Relaxed surfaces of YbAgSn (P-6m2)

Miller indices refer to the conventional cell with roughly a = 4.8 Å, c = 10.9 Å. A slab's termination, or an adsorbate's site, needn't be the most stable one. Unless it was free, the lattice is the bulk crystal's, which may come from another functional.

A (10-13) slab (12 Ag, 12 Sn and 12 Yb atoms), relaxed in r2SCAN with the first 18 atoms held:
36
Lattice="4.7817 0 0 2.3908 16.4666 0 0 0 24.6758" pbc="T T F"
Sn 2.391 13.348 10.338
Ag 2.391 2.506 10.493
Sn 4.782 8.129 10.648
Yb 2.391 10.218 10.946
Yb 4.782 15.702 10.941
Yb 4.782 4.734 10.952
Ag 2.391 6.761 11.179
Sn 4.782 1.464 11.399
Ag 4.782 12.634 11.62
Sn 4.782 10.224 13.056
Ag 2.391 15.848 13.211
Sn 2.391 5.005 13.366
Yb 2.391 1.61 13.67
Yb 4.782 7.094 13.664
Yb 2.391 12.578 13.659
Ag 4.782 3.637 13.897
Sn 4.782 14.807 14.117
Ag 2.391 9.51 14.338
Sn 2.391 0.378 7.936
Sn 2.391 11.411 7.921
Ag 4.782 5.888 8.141
Yb 4.782 13.49 8.147
Yb 4.782 2.463 8.156
Yb 2.391 7.992 8.32
Sn 2.391 4.713 8.693
Ag 4.782 10.19 8.731
Ag 2.391 15.78 8.892
Sn 2.391 7.087 15.832
Ag 4.782 12.674 15.907
Sn 4.782 1.878 16.195
Ag 2.391 0.471 16.327
Yb 2.391 14.885 16.326
Yb 2.391 3.906 16.398
Yb 4.782 9.486 16.406
Ag 4.782 6.015 16.589
Sn 2.391 11.539 16.736

A (10-13) slab (24 Ag, 24 Sn and 24 Yb atoms), relaxed in r2SCAN with the first 24 atoms held:
72
Lattice="9.5633 0 0 2.3908 16.4666 0 0 0 26.1121" pbc="T T F"
Sn 4.782 10.224 11.774
Sn 9.563 10.224 11.774
Ag 2.391 15.848 11.93
Ag 7.173 15.848 11.93
Sn 2.391 5.005 12.085
Sn 7.173 5.005 12.085
Yb 2.391 1.61 12.388
Yb 7.173 1.61 12.388
Yb 4.782 7.094 12.383
Yb 9.563 7.094 12.383
Yb 2.391 12.578 12.377
Yb 7.173 12.578 12.377
Ag 4.782 3.637 12.615
Ag 9.563 3.637 12.615
Sn 4.782 14.807 12.836
Sn 9.563 14.807 12.836
Ag 2.391 9.51 13.056
Ag 7.173 9.51 13.056
Sn 2.391 7.1 14.492
Sn 7.173 7.1 14.492
Ag 4.782 12.724 14.648
Ag 9.563 12.724 14.648
Sn 4.782 1.881 14.803
Sn 9.563 1.881 14.803
Ag 2.39 16.006 8.06
Sn 2.39 13.555 9.261
Sn 7.174 13.618 9.322
Sn 4.787 8.274 9.357
Sn 9.558 8.272 9.356
Ag 2.389 2.792 9.618
Ag 7.175 2.82 9.631
Yb 2.389 10.309 9.559
Yb 7.174 10.343 9.579
Yb 9.57 4.892 9.736
Yb 4.912 15.75 9.664
Yb 9.433 15.754 9.664
Yb 4.775 4.88 9.758
Sn 9.56 1.545 9.968
Sn 4.785 1.62 10.138
Ag 2.391 7.066 10.173
Ag 7.172 7.058 10.169
Ag 4.783 12.623 10.313
Ag 9.562 12.643 10.343
Yb 2.354 15.046 15.046
Yb 2.404 3.972 15.109
Yb 7.159 4.029 15.063
Yb 4.778 9.467 15.092
Yb 9.567 9.464 15.093
Yb 7.21 15.046 15.05
Ag 2.392 0.527 15.454
Sn 2.387 11.706 15.613
Sn 7.176 11.707 15.612
Ag 7.171 0.699 15.667
Ag 4.79 6.396 15.823
Ag 9.554 6.395 15.819
Sn 9.653 3.933 17.24
Sn 4.691 3.939 17.271
Ag 7.173 9.526 17.339
Ag 2.39 9.534 17.356
Sn 4.782 15.156 17.632
Ag 2.365 13.823 17.696
Ag 7.199 13.822 17.698
Yb 2.394 6.33 17.842
Yb 7.169 6.307 17.839
Yb 4.782 11.769 17.776
Yb 9.563 11.756 17.793
Sn 9.563 15.261 17.752
Yb 4.7 0.809 17.868
Yb 9.645 0.805 17.862
Ag 7.173 2.905 17.899
Sn 4.785 8.404 18.17
Sn 9.56 8.395 18.171

A (0001) slab (12 Ag, 12 Sn and 12 Yb atoms), relaxed in r2SCAN with the first 22 atoms held:
36
Lattice="4.7817 0 0 0 8.2821 0 0 0 36.8561" pbc="T T F"
Sn 2.391 1.38 13.024
Ag 0 2.761 13.024
Sn 0 5.521 13.024
Ag 2.391 6.902 13.024
Yb 0 0 14.833
Yb 2.391 4.141 14.833
Ag 2.391 1.38 16.334
Ag 0 5.521 16.334
Sn 0 2.761 16.832
Sn 2.391 6.902 16.832
Yb 0 0 18.428
Yb 2.391 4.141 18.428
Sn 0 2.761 20.024
Sn 2.391 6.902 20.024
Ag 2.391 1.38 20.522
Ag 0 5.521 20.522
Yb 0 0 22.023
Yb 2.391 4.141 22.023
Sn 2.391 1.38 23.832
Ag 0 2.761 23.832
Sn 0 5.521 23.832
Ag 2.391 6.902 23.832
Yb 0 0.072 7.854
Sn 2.391 6.855 9.12
Sn 0 2.764 9.592
Ag 0 5.543 9.59
Ag 2.391 1.343 9.692
Yb 2.391 4.221 11.12
Yb 0 8.209 11.245
Yb 2.391 4.068 25.611
Yb 0 0.08 25.736
Ag 0 5.484 27.164
Ag 2.391 1.402 27.266
Sn 2.391 6.905 27.264
Sn 0 2.714 27.737
Yb 2.391 4.213 29.002

A (11-26) slab (24 Ag, 24 Sn and 24 Yb atoms), relaxed in r2SCAN with the first 36 atoms held:
72
Lattice="8.2821 0 0 0 17.9609 0 0 0 25.7777" pbc="T T F"
Ag 1.38 17.476 10.497
Sn 6.902 5.554 10.566
Yb 0 2.685 10.731
Yb 0 8.667 10.725
Sn 1.38 11.665 10.731
Ag 6.902 11.665 10.731
Yb 0 14.663 10.737
Sn 6.902 17.776 10.895
Ag 1.38 5.854 10.964
Ag 5.521 15.567 11.936
Sn 2.761 3.645 12.005
Yb 4.141 0.775 12.169
Yb 4.141 6.758 12.164
Ag 2.761 9.756 12.169
Sn 5.521 9.756 12.169
Yb 4.141 12.754 12.175
Sn 2.761 15.866 12.334
Ag 5.521 3.945 12.403
Sn 6.902 1.735 13.444
Ag 1.38 13.657 13.375
Yb 0 4.848 13.602
Sn 1.38 7.846 13.608
Ag 6.902 7.846 13.608
Yb 0 10.844 13.614
Yb 0 16.827 13.608
Ag 1.38 2.035 13.842
Sn 6.902 13.957 13.772
Ag 5.521 11.748 14.813
Sn 2.761 17.787 14.883
Yb 4.141 2.939 15.041
Ag 2.761 5.937 15.047
Sn 5.521 5.937 15.047
Yb 4.141 14.917 15.047
Yb 4.141 8.935 15.053
Sn 2.761 12.047 15.211
Ag 5.521 0.126 15.28
Sn 6.862 3.8 7.922
Yb 8.243 6.658 7.889
Sn 6.852 9.688 7.87
Yb 8.139 12.589 7.925
Sn 1.403 15.68 7.852
Yb 0.083 0.584 7.964
Ag 1.295 3.633 8.14
Ag 6.98 15.569 8.151
Ag 1.284 9.699 8.331
Sn 2.793 7.5 9.136
Ag 5.608 1.657 9.245
Yb 4.152 4.653 9.201
Ag 2.663 13.6 9.213
Yb 4.166 10.589 9.254
Yb 4.096 16.587 9.269
Sn 5.426 13.686 9.418
Sn 2.834 1.752 9.45
Ag 5.56 7.78 9.479
Ag 1.418 9.822 16.298
Sn 6.975 15.85 16.328
Sn 1.285 3.916 16.36
Yb 8.237 1.015 16.509
Yb 0.025 7.013 16.524
Ag 1.466 15.945 16.532
Ag 6.804 4.001 16.565
Sn 6.934 10.102 16.642
Yb 0.011 12.949 16.577
Ag 5.425 7.903 17.446
Ag 2.839 2.032 17.627
Ag 5.436 13.969 17.638
Yb 4.224 17.018 17.814
Sn 5.544 1.922 17.925
Yb 3.998 5.013 17.852
Sn 2.711 7.913 17.907
Yb 4.102 10.944 17.889
Sn 2.721 13.802 17.856

A (10-12) slab (12 Ag, 12 Sn and 12 Yb atoms), relaxed in r2SCAN with the first 13 atoms held:
36
Lattice="4.7817 0 0 0 13.6164 0 0 0 27.2922" pbc="T T F"
Ag 0 13.599 11.085
Ag 2.391 7.757 11.825
Ag 2.391 3.45 12.003
Yb 0 5.725 12.007
Sn 0 11.525 12.973
Yb 2.391 0.335 13.094
Sn 0 2.61 13.098
Yb 0 8.579 14.194
Sn 2.391 6.473 14.319
Ag 2.391 11.08 14.372
Ag 0 5.238 15.112
Ag 0 0.931 15.29
Yb 2.391 3.206 15.294
Sn 2.391 11.456 7.649
Yb 0 13.431 7.611
Ag 2.391 2.598 8.082
Yb 2.391 8.269 8.706
Ag 0 10.442 8.655
Ag 0 6.277 9.078
Sn 2.391 5.024 9.534
Sn 2.391 0.305 9.623
Yb 0 2.85 9.901
Sn 0 8.809 10.88
Yb 2.391 10.992 10.936
Sn 2.391 9.019 16.269
Yb 0 11.465 16.354
Sn 2.391 0.119 16.453
Yb 2.391 6.063 17.496
Ag 0 8.608 17.623
Sn 0 4.009 17.818
Ag 2.391 2.64 18.147
Yb 0 0.593 18.598
Ag 2.391 11.939 18.585
Sn 0 6.534 19.55
Sn 0 10.971 19.58
Yb 2.391 8.842 19.702
